Relaxed structures from a DFT study of (CH3)3CNH2 adsorbed on Co(0001)

They can include metastable forms and reference structures, such as a clean host or a free molecule. Learned potentials proposed many of the starting structures, and made any amorphous part.

A slab (C4Co64H11N, net moment 103.7 μB), relaxed in rev-vdW-DF2 with the first 32 atoms held:
80
Lattice="9.913 0 0 -4.9565 8.5849 0 0 0 25" pbc="T T F"
Co 0 1.431 6
Co 2.478 1.431 6
Co 4.957 1.431 6
Co 7.435 1.431 6
Co -1.239 3.577 6
Co 1.239 3.577 6
Co 3.717 3.577 6
Co 6.196 3.577 6
Co -2.478 5.723 6
Co 0 5.723 6
Co 2.478 5.723 6
Co 4.957 5.723 6
Co -3.717 7.87 6
Co -1.239 7.87 6
Co 1.239 7.87 6
Co 3.717 7.87 6
Co 1.239 0.715 8.001
Co 3.717 0.715 8.001
Co 6.196 0.715 8.001
Co 8.674 0.715 8.001
Co 0 2.862 8.001
Co 2.478 2.862 8.001
Co 4.957 2.862 8.001
Co 7.435 2.862 8.001
Co -1.239 5.008 8.001
Co 1.239 5.008 8.001
Co 3.717 5.008 8.001
Co 6.196 5.008 8.001
Co -2.478 7.154 8.001
Co 0 7.154 8.001
Co 2.478 7.154 8.001
Co 4.957 7.154 8.001
Co 0.01 1.425 10.038
Co 2.49 1.425 10.036
Co 4.962 1.422 10.033
Co 7.444 1.426 10.038
Co -1.231 3.572 10.038
Co 1.246 3.573 10.033
Co 6.208 3.57 10.026
Co -2.468 5.723 10.033
Co 0.011 5.721 10.037
Co -3.706 7.863 10.036
Co -1.231 7.864 10.043
Co 1.247 7.861 10.037
Co 3.724 7.866 10.033
Co 3.726 3.596 10.062
Co 2.504 5.708 10.067
Co 4.944 5.706 10.062
Co 1.246 0.711 11.985
Co 3.724 0.712 11.986
Co 6.199 0.715 11.98
Co 8.682 0.718 11.977
Co 2.478 2.839 11.962
Co 4.976 2.838 11.954
Co 0.002 2.853 11.977
Co 7.441 2.858 11.986
Co -1.237 5.004 11.98
Co 1.227 4.999 11.972
Co 6.225 5.002 11.954
Co -2.472 7.15 11.986
Co 0.003 7.152 11.981
Co 2.48 7.169 11.972
Co 4.976 7.165 11.962
Co 3.712 5.01 12.155
N 3.937 4.88 14.255
H 1.176 5.016 14.345
H 2.421 7.189 14.347
H 4.066 3.865 14.379
H 4.876 5.284 14.38
H 1.777 3.613 15.27
C 1.696 4.712 15.273
C 2.944 6.894 15.276
H 3.932 7.382 15.276
C 3.064 5.377 15.378
H 1.061 5.012 16.119
H 2.36 7.287 16.121
C 3.74 4.989 16.702
H 3.851 3.896 16.78
H 4.739 5.446 16.782
H 3.139 5.332 17.557

A slab (C4Co64H11N, net moment 103.7 μB), relaxed in rev-vdW-DF2 with the first 32 atoms held:
80
Lattice="9.913 0 0 -4.9565 8.5849 0 0 0 25" pbc="T T F"
Co 0 1.431 6
Co 2.478 1.431 6
Co 4.957 1.431 6
Co 7.435 1.431 6
Co -1.239 3.577 6
Co 1.239 3.577 6
Co 3.717 3.577 6
Co 6.196 3.577 6
Co -2.478 5.723 6
Co 0 5.723 6
Co 2.478 5.723 6
Co 4.957 5.723 6
Co -3.717 7.87 6
Co -1.239 7.87 6
Co 1.239 7.87 6
Co 3.717 7.87 6
Co 1.239 0.715 8.001
Co 3.717 0.715 8.001
Co 6.196 0.715 8.001
Co 8.674 0.715 8.001
Co 0 2.862 8.001
Co 2.478 2.862 8.001
Co 4.957 2.862 8.001
Co 7.435 2.862 8.001
Co -1.239 5.008 8.001
Co 1.239 5.008 8.001
Co 3.717 5.008 8.001
Co 6.196 5.008 8.001
Co -2.478 7.154 8.001
Co 0 7.154 8.001
Co 2.478 7.154 8.001
Co 4.957 7.154 8.001
Co 0.007 1.429 10.03
Co 2.491 1.425 10.033
Co 4.966 1.425 10.041
Co 7.442 1.423 10.035
Co -1.229 3.573 10.041
Co 1.249 3.572 10.039
Co 3.729 3.573 10.035
Co 6.204 3.57 10.033
Co -2.466 5.715 10.03
Co 0.009 5.718 10.039
Co 2.487 5.718 10.039
Co -1.228 7.868 10.032
Co 1.251 7.867 10.037
Co 4.966 5.739 10.062
Co -3.73 7.851 10.06
Co 3.745 7.853 10.065
Co 1.259 0.731 11.954
Co 3.724 0.712 11.985
Co 6.201 0.715 11.981
Co 8.676 0.733 11.963
Co 0.008 2.86 11.985
Co 2.484 2.855 11.98
Co 4.965 2.855 11.977
Co 7.442 2.859 11.984
Co -1.23 5.004 11.987
Co 1.24 5.001 11.979
Co 3.718 4.99 11.971
Co 6.219 4.99 11.962
Co -2.446 7.152 11.954
Co 0.004 7.151 11.981
Co 2.468 7.153 11.973
Co 4.953 7.145 12.152
N 5.192 7.277 14.249
H 3.699 4.95 14.342
H -3.775 6.888 14.367
H 2.438 7.114 14.356
H -4.609 8.293 14.376
H 5.222 4.768 15.253
C 4.229 5.245 15.266
C 2.958 7.414 15.284
H 3.027 8.514 15.291
C 4.333 6.763 15.376
H 3.659 4.841 16.116
H 2.33 7.099 16.131
C 5.016 7.151 16.696
H 6.02 6.702 16.767
H 5.118 8.245 16.779
H 4.425 6.799 17.554

A slab (C4Co64H11N, net moment 103.7 μB), relaxed in rev-vdW-DF2 with the first 32 atoms held:
80
Lattice="9.913 0 0 -4.9565 8.5849 0 0 0 25" pbc="T T F"
Co 0 1.431 6
Co 2.478 1.431 6
Co 4.957 1.431 6
Co 7.435 1.431 6
Co -1.239 3.577 6
Co 1.239 3.577 6
Co 3.717 3.577 6
Co 6.196 3.577 6
Co -2.478 5.723 6
Co 0 5.723 6
Co 2.478 5.723 6
Co 4.957 5.723 6
Co -3.717 7.87 6
Co -1.239 7.87 6
Co 1.239 7.87 6
Co 3.717 7.87 6
Co 1.239 0.715 8.001
Co 3.717 0.715 8.001
Co 6.196 0.715 8.001
Co 8.674 0.715 8.001
Co 0 2.862 8.001
Co 2.478 2.862 8.001
Co 4.957 2.862 8.001
Co 7.435 2.862 8.001
Co -1.239 5.008 8.001
Co 1.239 5.008 8.001
Co 3.717 5.008 8.001
Co 6.196 5.008 8.001
Co -2.478 7.154 8.001
Co 0 7.154 8.001
Co 2.478 7.154 8.001
Co 4.957 7.154 8.001
Co 4.964 1.428 10.035
Co 7.443 1.431 10.034
Co -1.235 3.57 10.034
Co 1.249 3.575 10.03
Co 3.727 3.572 10.034
Co 6.204 3.572 10.041
Co -2.472 5.718 10.034
Co 0.008 5.718 10.039
Co 2.486 5.719 10.04
Co 4.966 5.718 10.034
Co -1.23 7.864 10.039
Co 1.248 7.864 10.039
Co 3.724 7.862 10.03
Co 0.031 1.413 10.063
Co 2.469 1.414 10.062
Co -3.708 7.886 10.062
Co 3.739 0.714 11.972
Co 6.203 0.713 11.98
Co 8.654 0.715 11.955
Co -0.01 2.88 11.955
Co 2.487 2.878 11.961
Co 4.963 2.862 11.977
Co 7.44 2.859 11.987
Co -1.234 5.003 11.98
Co 1.244 5.007 11.986
Co 3.722 5.005 11.984
Co 6.198 5.002 11.977
Co -2.466 7.136 11.972
Co 0.011 7.148 11.981
Co 4.946 7.138 11.961
Co 2.482 7.151 11.986
Co 1.252 0.708 12.153
N 1.008 0.85 14.248
H 0.064 0.454 14.368
H 3.764 0.695 14.361
H 0.887 1.867 14.368
H -2.453 7.115 14.36
C 3.24 1.004 15.284
H 3.167 2.104 15.278
H -3.974 6.938 15.274
C -2.982 7.417 15.283
C 1.867 0.349 15.38
H 3.867 0.701 16.136
H -2.411 7.02 16.135
C 1.181 0.748 16.697
H 0.179 0.298 16.769
H 1.077 1.841 16.77
H 1.772 0.404 17.558

A slab (C4Co64H11N, net moment 103.7 μB), relaxed in rev-vdW-DF2 with the first 32 atoms held:
80
Lattice="9.913 0 0 -4.9565 8.5849 0 0 0 25" pbc="T T F"
Co 0 1.431 6
Co 2.478 1.431 6
Co 4.957 1.431 6
Co 7.435 1.431 6
Co -1.239 3.577 6
Co 1.239 3.577 6
Co 3.717 3.577 6
Co 6.196 3.577 6
Co -2.478 5.723 6
Co 0 5.723 6
Co 2.478 5.723 6
Co 4.957 5.723 6
Co -3.717 7.87 6
Co -1.239 7.87 6
Co 1.239 7.87 6
Co 3.717 7.87 6
Co 1.239 0.715 8.001
Co 3.717 0.715 8.001
Co 6.196 0.715 8.001
Co 8.674 0.715 8.001
Co 0 2.862 8.001
Co 2.478 2.862 8.001
Co 4.957 2.862 8.001
Co 7.435 2.862 8.001
Co -1.239 5.008 8.001
Co 1.239 5.008 8.001
Co 3.717 5.008 8.001
Co 6.196 5.008 8.001
Co -2.478 7.154 8.001
Co 0 7.154 8.001
Co 2.478 7.154 8.001
Co 4.957 7.154 8.001
Co 0.009 1.426 10.041
Co 2.486 1.424 10.035
Co 4.964 1.429 10.03
Co 7.447 1.425 10.033
Co -1.228 3.573 10.035
Co 1.247 3.571 10.033
Co 3.728 3.573 10.041
Co 6.205 3.572 10.039
Co -2.47 5.718 10.039
Co 2.49 5.715 10.03
Co 4.966 5.718 10.039
Co -3.706 7.867 10.037
Co 3.728 7.869 10.033
Co 0.009 5.739 10.062
Co -1.212 7.854 10.064
Co 1.226 7.851 10.061
Co 1.244 0.716 11.98
Co 3.719 0.734 11.963
Co 6.215 0.731 11.954
Co 8.68 0.713 11.985
Co 0.009 2.856 11.977
Co 2.485 2.86 11.984
Co 4.964 2.86 11.985
Co 7.441 2.856 11.98
Co -1.239 4.991 11.971
Co 1.262 4.99 11.962
Co 3.726 5.005 11.988
Co 6.196 5.001 11.979
Co -2.489 7.154 11.972
Co 2.51 7.153 11.955
Co 4.96 7.152 11.98
Co -0.005 7.147 12.152
N 0.23 7.277 14.249
H -1.306 4.979 14.34
H 1.168 6.868 14.37
H -2.53 7.164 14.351
H 0.363 8.291 14.375
H 0.21 4.77 15.256
C -0.774 5.266 15.265
C -2.004 7.458 15.278
H -1.914 8.556 15.28
C -0.641 6.781 15.374
H -1.354 4.873 16.113
H -2.638 7.158 16.126
C 0.045 7.159 16.696
H 1.04 6.693 16.769
H 0.165 8.25 16.777
H -0.554 6.817 17.552
